Relaxed structures from a DFT study of interstitial Al in Os2Al3 (I4/mmm)

They can include metastable forms and reference structures, such as a clean host or a free molecule. Learned potentials proposed many of the starting structures, and made any amorphous part.

A periodic cell (75 Al and 50 Os atoms), relaxed in r2SCAN:
125
Lattice="7.7646 -7.7646 7.086 7.7646 7.7646 7.086 -7.7646 7.7646 7.086" pbc="T T T"
Al 0 0 0
Os 1.553 -1.553 1.515
Os -1.553 1.553 1.515
Os 1.553 1.553 1.515
Al 0 0 2.774
Al 4.659 -4.659 4.312
Al 1.553 -1.553 4.312
Al 4.659 -1.553 4.312
Al -1.553 1.553 4.312
Al 1.553 1.553 4.312
Al 4.659 1.553 4.312
Al -4.659 4.659 4.312
Al -1.553 4.659 4.312
Al 1.553 4.659 4.312
Al 4.659 4.659 4.312
Os 3.106 -3.106 5.571
Os 0 0 5.571
Os 3.106 0 5.571
Os -3.106 3.106 5.571
Os 0 3.106 5.571
Os 3.106 3.106 5.571
Al 4.659 -4.659 7.086
Al 7.765 -4.659 7.086
Al 1.553 -1.553 7.086
Al 4.659 -1.553 7.086
Al 7.765 -1.553 7.086
Al -1.553 1.553 7.086
Al 1.553 1.553 7.086
Al 4.659 1.553 7.086
Al 7.765 1.553 7.086
Al -4.659 4.659 7.086
Al -1.553 4.659 7.086
Al 1.553 4.659 7.086
Al 4.659 4.659 7.086
Al 7.765 4.659 7.086
Al -4.659 7.765 7.086
Al -1.553 7.765 7.086
Al 1.553 7.765 7.086
Al 4.659 7.765 7.086
Os 3.106 -3.106 8.601
Os 6.212 -3.106 8.601
Os 9.317 -3.106 8.601
Os 0 0 8.601
Os 3.106 0 8.601
Os 6.212 0 8.601
Os 9.317 0 8.601
Os -3.106 3.106 8.601
Os 0 3.106 8.601
Os 3.106 3.106 8.601
Os 6.212 3.106 8.601
Os 9.317 3.106 8.601
Os -3.106 6.212 8.601
Os 0 6.212 8.601
Os 3.106 6.212 8.601
Os 6.212 6.212 8.601
Os -3.106 9.318 8.601
Os 0 9.318 8.601
Os 3.106 9.318 8.601
Al 4.659 -4.659 9.86
Al 7.765 -4.659 9.86
Al 1.553 -1.553 9.86
Al 4.659 -1.553 9.86
Al 7.765 -1.553 9.86
Al -1.553 1.553 9.86
Al 1.553 1.553 9.86
Al 4.659 1.553 9.86
Al 7.765 1.553 9.86
Al -4.659 4.659 9.86
Al -1.553 4.659 9.86
Al 1.553 4.659 9.86
Al 4.659 4.659 9.86
Al 7.765 4.659 9.86
Al -4.659 7.765 9.86
Al -1.553 7.765 9.86
Al 1.553 7.765 9.86
Al 4.659 7.765 9.86
Al 0 0 11.398
Al 3.106 0 11.398
Al 6.212 0 11.398
Al 9.317 0 11.398
Al 12.423 0 11.398
Al 0 3.106 11.398
Al 3.106 3.106 11.398
Al 6.212 3.106 11.398
Al 9.317 3.106 11.398
Al 0 6.212 11.398
Al 3.106 6.212 11.398
Al 6.212 6.212 11.398
Al 0 9.318 11.398
Al 3.106 9.318 11.398
Al 0 12.423 11.398
Os 1.553 -1.553 12.657
Os 4.659 -1.553 12.657
Os 7.765 -1.553 12.657
Os 10.87 -1.553 12.657
Os -1.553 1.553 12.657
Os 1.553 1.553 12.657
Os 4.659 1.553 12.657
Os 7.765 1.553 12.657
Os 10.87 1.553 12.657
Os -1.553 4.659 12.657
Os 1.553 4.659 12.657
Os 4.659 4.659 12.657
Os 7.765 4.659 12.657
Os -1.553 7.765 12.657
Os 1.553 7.765 12.657
Os 4.659 7.765 12.657
Os -1.553 10.87 12.657
Os 1.553 10.87 12.657
Al 3.106 3.106 14.172
Al 6.212 3.106 14.172
Al 9.317 3.106 14.172
Al 3.106 6.212 14.172
Al 6.212 6.212 14.172
Al 3.106 9.318 14.172
Os 4.659 4.659 15.687
Os 7.765 4.659 15.687
Os 4.659 7.765 15.687
Al 3.106 3.106 16.946
Al 6.212 3.106 16.946
Al 9.317 3.106 16.946
Al 3.106 6.212 16.946
Al 6.212 6.212 16.946
Al 3.106 9.318 16.946
Os 6.212 6.212 19.743

A periodic cell (76 Al and 50 Os atoms), relaxed in r2SCAN:
126
Lattice="7.7646 -7.7646 7.086 7.7646 7.7646 7.086 -7.7646 7.7646 7.086" pbc="T T T"
Os 1.536 1.553 1.506
Os -1.484 1.495 1.598
Al 4.658 -4.659 4.328
Al 1.525 -1.516 4.287
Al 4.658 -1.501 4.283
Al 1.536 1.571 4.307
Al 4.658 1.572 4.29
Al 1.536 4.641 4.307
Al 4.658 4.641 4.29
Al -4.658 4.667 4.314
Al -1.554 4.667 4.314
Os 3.079 0.041 5.541
Os 0 0.005 5.578
Os -3.106 3.106 5.562
Os -0.006 3.106 5.577
Os 3.1 3.106 5.562
Al 7.738 -4.659 7.086
Al 4.663 -3.53 7.088
Al 1.55 -1.511 7.086
Al 4.658 -1.151 7.086
Al 1.549 1.57 7.086
Al 4.658 1.602 7.086
Al 1.55 4.643 7.086
Al 4.658 4.612 7.086
Al -4.645 4.659 7.086
Al -1.568 4.659 7.086
Al 4.659 7.37 7.086
Al 1.549 7.723 7.086
Os 9.3 -3.106 8.592
Os 0.001 0.005 8.595
Os 3.079 0.041 8.632
Os 6.237 0.041 8.632
Os 9.316 0.006 8.595
Os -3.106 3.106 8.611
Os -0.006 3.106 8.596
Os 3.1 3.106 8.611
Os 6.216 3.106 8.611
Os 9.323 3.106 8.596
Os -3.106 6.224 8.606
Os 0 6.206 8.595
Os 3.079 6.172 8.631
Os 6.237 6.172 8.631
Os 9.316 6.207 8.595
Os -3.107 9.324 8.596
Os 0.016 9.318 8.592
Os 6.284 -3.046 8.689
Os 3.033 9.258 8.687
Al 4.658 -4.659 9.845
Al -4.67 7.784 9.845
Al -1.542 7.784 9.845
Al 7.781 -4.66 9.888
Al 1.525 -1.516 9.886
Al 4.658 -1.501 9.89
Al 7.792 -1.514 9.887
Al 1.536 1.571 9.866
Al 4.658 1.572 9.883
Al 7.78 1.572 9.866
Al 1.536 4.641 9.866
Al 4.658 4.641 9.882
Al 7.78 4.641 9.866
Al -4.658 4.667 9.858
Al -1.554 4.667 9.858
Al 1.525 7.727 9.886
Al 4.658 7.713 9.89
Al 7.791 7.728 9.886
Al 12.423 -0.052 11.368
Al 3.094 0.02 11.413
Al 6.222 0.02 11.413
Al 9.289 -0.038 11.372
Al 0.017 3.105 11.371
Al 3.095 3.106 11.416
Al 6.222 3.106 11.416
Al 9.3 3.107 11.37
Al 0.027 6.25 11.372
Al 3.094 6.192 11.413
Al 6.222 6.193 11.413
Al 0.016 9.336 11.393
Al 3.106 9.309 11.4
Al 6.21 9.31 11.4
Al 0.016 12.405 11.393
Os 10.844 -1.593 12.627
Os -1.483 1.495 12.573
Os 10.797 1.493 12.571
Os -1.481 4.718 12.571
Os 10.8 4.716 12.574
Os -1.527 7.805 12.627
Os -1.548 10.871 12.647
Os 7.765 -1.558 12.664
Os 4.658 -1.54 12.652
Os 1.535 1.553 12.666
Os 4.658 1.559 12.663
Os 7.781 1.553 12.666
Os 1.535 4.659 12.666
Os 4.658 4.653 12.663
Os 7.781 4.659 12.666
Os 1.551 7.77 12.664
Os 4.658 7.753 12.653
Os 1.558 10.871 12.663
Al 3.107 0.003 14.172
Al 6.21 0.004 14.172
Al 12.418 1.987 14.171
Al 3.103 3.106 14.172
Al 6.213 3.106 14.172
Al 9.343 3.106 14.172
Al 3.107 6.208 14.172
Al 6.21 6.209 14.172
Al 0.002 6.254 14.172
Al 0.002 9.334 14.172
Al 3.12 9.318 14.172
Al 6.197 9.317 14.172
Al 0.002 12.407 14.172
Al 0.002 15.488 14.172
Os 4.658 4.653 15.682
Os 7.781 4.659 15.678
Os 4.658 7.753 15.692
Os 10.799 4.717 15.772
Al 3.095 3.106 16.929
Al 6.222 3.106 16.929
Al 3.094 6.192 16.931
Al 6.222 6.192 16.931
Al 3.106 9.309 16.945
Al 6.21 9.309 16.945
Al 9.3 3.106 16.974
Al 7.791 7.728 18.459
Os 6.237 6.172 19.713
Os 9.316 6.207 19.75

A periodic cell (76 Al and 50 Os atoms), relaxed in r2SCAN:
126
Lattice="7.7646 -7.7646 7.086 7.7646 7.7646 7.086 -7.7646 7.7646 7.086" pbc="T T T"
Os 1.57 -1.565 1.505
Os 1.554 1.546 1.508
Al 4.66 -1.557 4.313
Al 1.58 1.503 4.285
Al 4.648 1.56 4.326
Al -1.553 4.646 4.327
Al 1.57 4.646 4.284
Al 4.648 4.647 4.329
Os 0.071 3.035 5.485
Os 3.105 -0.017 5.577
Os 3.089 3.094 5.579
Al 4.673 -4.671 7.085
Al 7.75 -4.671 7.085
Al 4.673 -1.565 7.085
Al 7.749 -1.565 7.085
Al 1.556 1.499 7.085
Al 4.66 1.544 7.085
Al 7.763 1.544 7.085
Al -1.553 3.525 7.085
Al -4.633 4.646 7.085
Al 1.527 4.646 7.085
Al 4.656 4.647 7.085
Al -1.553 5.773 7.085
Al 4.66 7.749 7.085
Al 7.763 7.749 7.085
Os 6.212 -3.118 8.61
Os 9.311 -3.118 8.595
Os 3.105 -0.017 8.594
Os 6.212 0 8.605
Os 9.318 -0.017 8.594
Os 3.089 3.094 8.591
Os 6.211 3.1 8.595
Os 9.334 3.094 8.591
Os 3.088 6.199 8.591
Os 6.211 6.193 8.595
Os -3.132 9.346 8.63
Os 0.026 9.346 8.63
Os 3.105 9.311 8.594
Os 6.212 9.293 8.605
Os 0.071 3.035 8.685
Os -3.178 6.258 8.686
Os 0.071 6.258 8.686
Al 4.648 1.56 9.844
Al 7.775 1.56 9.844
Al -1.553 4.646 9.844
Al 4.648 4.647 9.842
Al 7.775 4.647 9.842
Al 4.647 7.733 9.844
Al 7.776 7.733 9.844
Al 7.763 -4.679 9.857
Al 4.66 -1.557 9.857
Al 7.763 -1.557 9.857
Al 1.58 1.503 9.885
Al 1.57 4.646 9.887
Al -4.687 7.79 9.885
Al -1.553 7.804 9.889
Al 1.58 7.79 9.885
Al 3.078 0.025 11.371
Al 6.211 0.04 11.368
Al 9.345 0.025 11.371
Al 12.412 -0.032 11.412
Al -0.001 3.085 11.399
Al 3.089 3.112 11.392
Al 6.212 3.112 11.375
Al 9.334 3.112 11.392
Al 12.424 3.086 11.399
Al -0.001 6.208 11.399
Al 3.089 6.181 11.392
Al 6.211 6.181 11.375
Al 9.334 6.181 11.392
Al 0.011 9.325 11.412
Al 3.078 9.268 11.371
Al 6.211 9.254 11.368
Al 0.01 12.411 11.415
Al 3.088 12.411 11.37
Os 4.587 -1.507 12.571
Os 7.836 -1.507 12.571
Os 4.632 1.581 12.626
Os 7.791 1.581 12.626
Os -1.553 4.647 12.647
Os 4.653 4.647 12.647
Os 7.77 4.647 12.647
Os 4.632 7.712 12.626
Os 7.791 7.712 12.626
Os 4.587 10.8 12.572
Os 1.57 -1.565 12.665
Os 10.853 -1.565 12.665
Os 1.554 1.546 12.663
Os 10.869 1.546 12.663
Os 1.547 4.647 12.662
Os 10.876 4.647 12.662
Os 1.554 7.747 12.663
Os -1.553 7.765 12.651
Os -1.553 10.864 12.662
Os 1.57 10.858 12.665
Al 3.103 0.029 14.171
Al 9.32 0.029 14.171
Al 6.212 0.388 14.171
Al 3.103 3.11 14.171
Al 6.211 3.142 14.171
Al 9.32 3.11 14.171
Al 3.103 6.183 14.171
Al 6.211 6.152 14.171
Al 9.32 6.183 14.171
Al 6.211 8.908 14.171
Al 3.103 9.264 14.171
Al 0.002 12.411 14.171
Os 4.653 4.647 15.696
Os 7.77 4.647 15.696
Os 10.876 4.647 15.681
Os 4.632 7.712 15.716
Os 7.791 7.712 15.716
Os 4.587 10.8 15.771
Al 12.424 3.086 16.944
Al 3.089 3.112 16.951
Al 6.211 3.112 16.967
Al 9.334 3.112 16.951
Al 3.089 6.181 16.951
Al 6.211 6.181 16.967
Al 9.334 6.181 16.951
Al 3.078 9.268 16.971
Al 6.211 9.254 16.975
Al 3.088 12.411 16.973
Al 7.775 7.733 18.498
Os 6.211 6.193 19.748
Os 6.211 9.293 19.738

A periodic cell (76 Al and 50 Os atoms), relaxed in r2SCAN:
126
Lattice="7.7646 -7.7646 7.086 7.7646 7.7646 7.086 -7.7646 7.7646 7.086" pbc="T T T"
Os 1.554 -1.532 1.61
Os 1.554 1.534 1.611
Al 1.554 0.001 3.542
Al 4.697 -4.697 4.306
Al 4.701 -1.615 4.344
Al -1.592 1.617 4.344
Al 4.7 1.617 4.344
Al -4.669 4.68 4.321
Al -1.589 4.699 4.306
Al 1.554 4.699 4.311
Al 4.697 4.699 4.306
Al 1.554 2.018 4.428
Os 0.021 0.001 5.474
Os 3.087 0.001 5.474
Os 3.18 -3.181 5.637
Os -3.123 3.124 5.583
Os -0.072 3.183 5.637
Os 3.18 3.183 5.637
Al 1.554 -1.539 7.084
Al 4.658 -1.527 7.085
Al 1.554 1.541 7.084
Al 4.658 1.529 7.085
Al -1.541 4.67 7.085
Al 1.554 4.694 7.103
Al 4.65 4.67 7.085
Al -7.751 7.766 7.086
Al -4.671 7.766 7.086
Os 6.137 -6.138 8.533
Os -3.029 6.139 8.533
Os 6.137 6.139 8.533
Os 3.092 -3.092 8.588
Os 6.195 -3.086 8.587
Os 9.319 -3.105 8.61
Os 0.009 0.001 8.569
Os 3.099 0.001 8.569
Os 6.207 0.001 8.592
Os 9.319 0.001 8.604
Os -3.087 3.088 8.587
Os 0.016 3.094 8.589
Os 3.092 3.094 8.589
Os 6.195 3.088 8.587
Os 9.319 3.107 8.61
Os 0.011 6.209 8.608
Os 3.097 6.209 8.608
Os 0.011 9.322 8.608
Os 3.097 9.322 8.608
Al -4.194 7.765 9.742
Al 7.301 7.765 9.743
Al 7.703 -4.617 9.826
Al 4.64 -1.54 9.848
Al -1.532 1.542 9.849
Al 4.64 1.542 9.848
Al -4.595 4.619 9.826
Al 7.702 4.619 9.826
Al 4.621 -4.62 9.864
Al 1.554 -1.54 9.852
Al 7.756 -1.546 9.854
Al 1.554 1.542 9.852
Al 7.756 1.548 9.854
Al -1.513 4.623 9.864
Al 1.554 4.646 9.868
Al 4.621 4.622 9.864
Al -1.512 7.766 9.859
Al 1.554 7.766 9.871
Al 4.62 7.766 9.858
Al 0.013 0.001 11.404
Al 3.095 0.001 11.404
Al 6.199 0.001 11.388
Al 9.319 0.001 11.385
Al 12.438 0.001 11.388
Al 0.013 3.087 11.407
Al 3.095 3.086 11.408
Al 6.175 3.067 11.392
Al 9.319 3.067 11.398
Al 6.172 6.149 11.43
Al 0.007 6.203 11.402
Al 3.101 6.203 11.402
Al 0.007 9.328 11.402
Al 3.101 9.328 11.402
Al 0.013 12.444 11.407
Al 9.318 5.748 11.513
Os 7.762 -1.542 12.648
Os 10.875 -1.542 12.648
Os 7.762 1.544 12.648
Os 10.875 1.544 12.648
Os -1.552 7.766 12.646
Os 4.661 7.766 12.647
Os 1.554 -1.544 12.687
Os 4.647 -1.537 12.667
Os -1.539 1.539 12.667
Os 1.554 1.546 12.687
Os 4.647 1.539 12.667
Os -1.533 4.642 12.669
Os 4.641 4.642 12.669
Os 7.692 4.584 12.723
Os 1.554 4.654 12.664
Os 1.554 7.766 12.652
Os -1.534 10.889 12.669
Os 1.554 10.877 12.663
Al 6.247 0.001 14.153
Al 9.319 0.001 14.171
Al 12.391 0.001 14.153
Al 0.026 3.105 14.171
Al 3.082 3.105 14.171
Al 6.223 3.097 14.171
Al 9.319 3.073 14.189
Al 12.415 3.097 14.171
Al 0.007 6.219 14.171
Al 3.101 6.218 14.171
Al 6.214 6.237 14.171
Al 0.007 9.313 14.171
Al 3.102 9.313 14.171
Al 6.215 9.294 14.171
Al 0.025 12.426 14.171
Al 3.083 12.426 14.171
Os 4.736 1.627 15.619
Os 4.677 4.678 15.673
Os 7.78 4.672 15.675
Os 4.665 7.766 15.679
Al 3.17 3.147 16.912
Al 3.117 6.219 16.94
Al 6.233 6.224 16.935
Al 3.117 9.312 16.94
Al 6.252 3.144 16.95
Al 9.319 3.12 16.954
Os 6.225 6.227 19.753

A periodic cell (76 Al and 50 Os atoms), relaxed in r2SCAN:
126
Lattice="7.7646 -7.7646 7.086 7.7646 7.7646 7.086 -7.7646 7.7646 7.086" pbc="T T T"
Os -1.559 1.565 1.63
Os 1.506 1.566 1.63
Al -0.026 1.565 3.562
Al 4.671 -1.578 4.325
Al 4.672 1.565 4.331
Al 4.671 4.708 4.325
Al 1.59 -1.581 4.364
Al 1.991 1.565 4.447
Al -1.642 4.712 4.364
Al 1.59 4.712 4.364
Os -0.026 0.033 5.493
Os -0.026 3.098 5.493
Os 3.155 -0.061 5.657
Os 3.155 3.191 5.657
Al 7.738 -7.739 7.106
Al 7.738 -4.659 7.106
Al 4.642 -1.53 7.105
Al 7.738 -1.507 7.086
Al -1.566 1.565 7.103
Al 1.514 1.565 7.104
Al 4.666 1.565 7.123
Al 7.738 1.565 7.105
Al 7.738 4.638 7.086
Al -1.555 4.67 7.104
Al 1.502 4.67 7.104
Al 4.642 4.661 7.105
Al -1.574 7.783 7.105
Al 1.52 7.783 7.105
Os 6.112 -3.017 8.553
Os 9.364 -3.017 8.552
Os 3.067 0.027 8.609
Os 6.182 0.022 8.627
Os 9.294 0.023 8.627
Os -0.027 3.11 8.589
Os 3.067 3.104 8.608
Os 6.182 3.109 8.627
Os 9.294 3.109 8.627
Os 6.112 6.148 8.552
Os 9.364 6.148 8.552
Os -3.114 6.207 8.607
Os -0.027 6.219 8.612
Os 3.061 6.207 8.607
Os -3.133 9.33 8.629
Os -0.027 9.33 8.624
Os 3.08 9.33 8.629
Al 4.592 -4.583 9.845
Al 7.738 -4.182 9.762
Al 7.738 7.313 9.762
Al -4.645 7.714 9.845
Al 4.592 7.714 9.845
Al 4.595 -1.501 9.884
Al 7.738 -1.501 9.878
Al 1.515 1.565 9.872
Al 4.619 1.565 9.887
Al 7.738 1.566 9.891
Al 4.595 4.632 9.884
Al 7.738 4.631 9.878
Al -1.568 4.651 9.868
Al 1.515 4.651 9.868
Al -1.574 7.767 9.873
Al 1.52 7.768 9.873
Al 3.059 0.024 11.427
Al 6.176 0.018 11.422
Al 9.301 0.019 11.422
Al 12.417 0.024 11.427
Al -0.026 3.106 11.424
Al 3.059 3.107 11.427
Al 6.175 3.112 11.422
Al 9.301 3.112 11.422
Al 12.417 3.107 11.427
Al -0.026 6.211 11.408
Al 3.04 6.187 11.412
Al 6.122 6.184 11.45
Al -0.027 9.33 11.404
Al 3.04 9.33 11.417
Al -0.027 12.449 11.408
Al 3.04 12.473 11.412
Al 5.721 9.33 11.533
Os 4.615 -1.522 12.688
Os 7.738 -1.541 12.666
Os 10.862 -1.522 12.688
Os 1.519 1.565 12.706
Os 4.627 1.565 12.683
Os 7.738 1.565 12.671
Os 10.849 1.565 12.683
Os -1.565 4.659 12.687
Os 1.512 4.659 12.687
Os 4.615 4.653 12.688
Os 7.738 4.672 12.666
Os 10.862 4.653 12.689
Os 4.557 7.704 12.743
Os -1.569 7.774 12.668
Os 1.517 7.774 12.668
Os -1.569 10.886 12.668
Os 1.516 10.886 12.668
Os 4.557 10.956 12.743
Al 3.078 0.037 14.191
Al 12.399 0.037 14.191
Al 3.078 3.094 14.191
Al 6.191 3.113 14.191
Al 9.285 3.113 14.191
Al 12.399 3.094 14.191
Al 3.069 6.234 14.191
Al 6.21 6.226 14.191
Al 9.267 6.226 14.191
Al 3.046 9.33 14.209
Al 3.069 12.426 14.191
Os 4.65 4.689 15.693
Os 7.738 4.677 15.698
Os 10.826 4.689 15.693
Os 4.645 7.792 15.694
Os 7.738 7.785 15.675
Os 4.645 10.868 15.694
Al 3.12 3.181 16.931
Al 6.191 3.128 16.959
Al 9.285 3.128 16.959
Al 6.197 6.244 16.954
Al 9.279 6.244 16.954
Al 3.116 6.263 16.97
Al 3.093 9.33 16.973
Al 6.197 9.33 16.958
Al 3.116 12.397 16.97
Al 7.738 7.789 18.51
Os 6.2 6.237 19.773
Os 9.276 6.237 19.773
Os 6.193 9.33 19.792

A periodic cell (76 Al and 50 Os atoms), relaxed in r2SCAN:
126
Lattice="7.7646 -7.7646 7.086 7.7646 7.7646 7.086 -7.7646 7.7646 7.086" pbc="T T T"
Os 1.487 1.614 1.615
Al 4.661 -1.565 4.327
Al 1.539 1.54 4.326
Al 4.661 1.539 4.327
Al -1.521 4.618 4.298
Al 1.565 4.63 4.319
Al 4.635 4.63 4.319
Os 3.1 -0.013 5.574
Os -0.001 3.094 5.59
Os 3.1 3.087 5.589
Al 7.716 -4.668 7.099
Al 4.653 -1.55 7.099
Al 7.762 -1.564 7.099
Al 1.547 1.526 7.099
Al 4.653 1.525 7.099
Al 7.762 1.539 7.099
Al -1.517 4.643 7.099
Al 1.563 4.643 7.099
Al 4.636 4.643 7.099
Al 7.718 4.643 7.099
Al -4.665 4.672 7.099
Al -3.54 7.745 7.099
Al -5.788 7.759 7.099
Al -1.16 7.753 7.099
Al 1.595 7.752 7.099
Al 4.606 7.752 7.099
Al 7.361 7.751 7.098
Os 6.2 -3.119 8.607
Os 9.311 -3.135 8.605
Os 3.1 -0.013 8.623
Os 6.218 -0.013 8.618
Os 9.318 -0.012 8.608
Os -0.001 3.094 8.607
Os 3.1 3.087 8.608
Os 6.201 3.094 8.608
Os 9.312 3.11 8.604
Os 0.034 6.173 8.644
Os 3.1 6.193 8.623
Os 6.165 6.172 8.644
Os 0.035 9.331 8.644
Os 3.1 9.31 8.624
Os 6.165 9.331 8.644
Os -3.052 6.126 8.701
Os 9.254 6.13 8.697
Os -3.054 9.375 8.697
Al 7.72 -4.643 9.899
Al 4.661 -1.565 9.871
Al 7.778 -1.576 9.858
Al 1.539 1.539 9.871
Al 4.661 1.539 9.871
Al 7.778 1.552 9.858
Al -1.521 4.618 9.899
Al 1.565 4.63 9.879
Al 4.635 4.63 9.879
Al 7.722 4.619 9.899
Al -4.665 7.752 9.858
Al -1.507 7.752 9.903
Al 1.565 7.752 9.895
Al 4.635 7.752 9.894
Al 7.706 7.752 9.902
Al 3.099 -0.012 11.426
Al 6.258 -0.012 11.381
Al 9.33 -0.013 11.389
Al 12.399 -0.013 11.389
Al -0.044 3.121 11.384
Al 3.1 3.11 11.383
Al 6.242 3.12 11.385
Al 9.33 3.109 11.405
Al 12.399 3.11 11.405
Al 0.014 6.188 11.426
Al 3.1 6.188 11.428
Al 6.186 6.188 11.426
Al 9.304 6.2 11.413
Al 0.014 9.316 11.425
Al 3.1 9.316 11.428
Al 6.186 9.316 11.426
Al -0.042 12.384 11.385
Al 3.099 12.394 11.383
Os 4.712 -1.638 12.582
Os 7.799 -1.592 12.64
Os 1.487 1.614 12.583
Os 4.71 1.61 12.587
Os 7.799 1.567 12.639
Os 10.865 -1.571 12.66
Os 10.865 1.546 12.66
Os -1.564 4.645 12.677
Os 1.547 4.629 12.679
Os 4.653 4.629 12.679
Os 7.764 4.645 12.676
Os 10.865 4.652 12.676
Os -1.547 7.752 12.665
Os 1.553 7.752 12.675
Os 4.647 7.752 12.675
Os 7.747 7.752 12.665
Os -1.564 10.859 12.676
Os 1.547 10.875 12.679
Os 4.653 10.875 12.678
Al 3.1 3.068 14.185
Al 6.247 3.096 14.185
Al 9.328 3.096 14.185
Al 12.401 3.096 14.185
Al 3.1 6.197 14.185
Al 6.202 6.2 14.185
Al 9.311 6.214 14.185
Al 3.1 9.307 14.185
Al 6.202 9.304 14.185
Os 4.653 4.629 15.691
Os 7.764 4.645 15.693
Os 10.865 4.652 15.694
Os 4.647 7.752 15.694
Os 7.747 7.752 15.704
Os 4.653 10.875 15.691
Al 3.1 6.188 16.941
Al 6.186 6.188 16.944
Al 3.1 9.315 16.941
Al 6.186 9.315 16.944
Al 3.1 3.11 16.986
Al 6.242 3.12 16.984
Al 9.33 3.11 16.964
Al 12.399 3.11 16.964
Al 9.303 6.2 16.957
Al 3.099 12.393 16.987
Al 7.707 7.752 18.468
Os 9.254 6.13 19.673
Os 6.165 6.172 19.726
Os 6.165 9.331 19.726

A periodic cell (76 Al and 50 Os atoms), relaxed in r2SCAN:
126
Lattice="7.7646 -7.7646 7.086 7.7646 7.7646 7.086 -7.7646 7.7646 7.086" pbc="T T T"
Os -1.557 1.558 1.518
Os 1.544 1.551 1.517
Al 3.064 0.027 2.809
Al 4.647 -1.555 4.322
Al 1.587 1.524 4.295
Al 4.673 1.536 4.315
Al -1.556 4.658 4.336
Al 1.601 4.658 4.291
Al 4.673 4.658 4.299
Os 0.056 3.033 5.494
Os 3.142 3.079 5.55
Os -0.004 0.016 5.589
Os 3.107 0 5.586
Al 4.655 -4.645 7.095
Al 7.761 -4.645 7.095
Al 4.655 -1.569 7.095
Al 7.761 -1.569 7.095
Al 1.591 1.549 7.095
Al 4.671 1.549 7.095
Al 7.744 1.549 7.095
Al -1.556 1.578 7.095
Al -2.686 4.66 7.095
Al -0.438 4.655 7.095
Al 1.944 4.658 7.095
Al 4.702 4.658 7.095
Al 7.712 4.658 7.095
Al -1.556 7.738 7.095
Al -4.704 7.766 7.095
Al 1.59 7.767 7.095
Al 4.671 7.767 7.095
Al 7.744 7.767 7.095
Os 6.208 -3.107 8.619
Os 9.326 -3.107 8.614
Os -0.004 0.016 8.601
Os 3.107 0 8.603
Os 6.208 -0.007 8.604
Os 9.308 0 8.603
Os 3.142 3.079 8.64
Os 6.208 3.099 8.62
Os 9.273 3.078 8.64
Os 3.142 6.237 8.64
Os 6.208 6.216 8.619
Os 9.273 6.237 8.64
Os -3.11 9.299 8.601
Os -0.004 9.3 8.601
Os 3.107 9.316 8.603
Os 0.056 3.033 8.695
Os -3.168 6.283 8.696
Os 0.055 6.281 8.693
Al 7.769 -4.659 9.867
Al 4.647 -1.555 9.867
Al 7.769 -1.555 9.867
Al 1.587 1.524 9.895
Al 4.673 1.536 9.874
Al 7.742 1.536 9.874
Al 10.83 1.524 9.895
Al -1.556 4.658 9.853
Al 1.601 4.658 9.898
Al 4.673 4.658 9.891
Al 7.742 4.658 9.891
Al 10.815 4.658 9.898
Al -1.556 7.781 9.896
Al 1.586 7.791 9.894
Al 4.673 7.78 9.874
Al 7.742 7.78 9.874
Al 3.064 0.027 11.381
Al 6.209 0.016 11.379
Al 9.351 0.026 11.381
Al 12.438 0.015 11.401
Al 0.004 3.106 11.409
Al 3.122 3.094 11.422
Al 6.208 3.094 11.424
Al 9.294 3.094 11.422
Al 12.412 3.106 11.409
Al 0.005 6.21 11.409
Al 3.121 6.222 11.422
Al 6.208 6.221 11.424
Al 9.294 6.222 11.422
Al -0.022 9.3 11.401
Al 3.065 9.289 11.381
Al 6.208 9.299 11.379
Al -0.022 12.422 11.385
Al 3.05 12.422 11.377
Os 4.596 -1.481 12.579
Os 7.819 -1.483 12.582
Os 10.907 -1.528 12.636
Os 1.509 10.843 12.635
Os 4.597 10.799 12.581
Os 4.655 1.535 12.675
Os 7.761 1.535 12.675
Os -1.557 1.558 12.671
Os 1.544 1.551 12.672
Os 10.872 1.551 12.672
Os -1.557 4.658 12.656
Os 1.561 4.658 12.661
Os 4.661 4.658 12.671
Os 7.755 4.658 12.671
Os 10.855 4.658 12.661
Os -1.557 7.758 12.671
Os 1.544 7.765 12.672
Os 4.655 7.781 12.675
Os -1.557 10.864 12.656
Al 3.105 3.106 14.181
Al 6.208 3.103 14.181
Al 9.311 3.106 14.181
Al 3.105 6.209 14.181
Al 6.208 6.213 14.181
Al 9.31 6.209 14.181
Al 3.061 9.314 14.181
Al 2.7 12.422 14.181
Os 4.661 4.658 15.69
Os 7.755 4.658 15.69
Os 10.855 4.658 15.701
Os 4.655 7.781 15.687
Os 4.597 10.798 15.781
Al 3.122 3.094 16.94
Al 6.208 3.094 16.937
Al 9.294 3.094 16.94
Al 3.122 6.222 16.94
Al 6.208 6.221 16.937
Al 9.294 6.222 16.94
Al 12.412 3.106 16.953
Al 6.208 9.299 16.983
Al 7.742 7.78 18.487
Os 6.208 6.216 19.742
Os 9.273 6.237 19.721
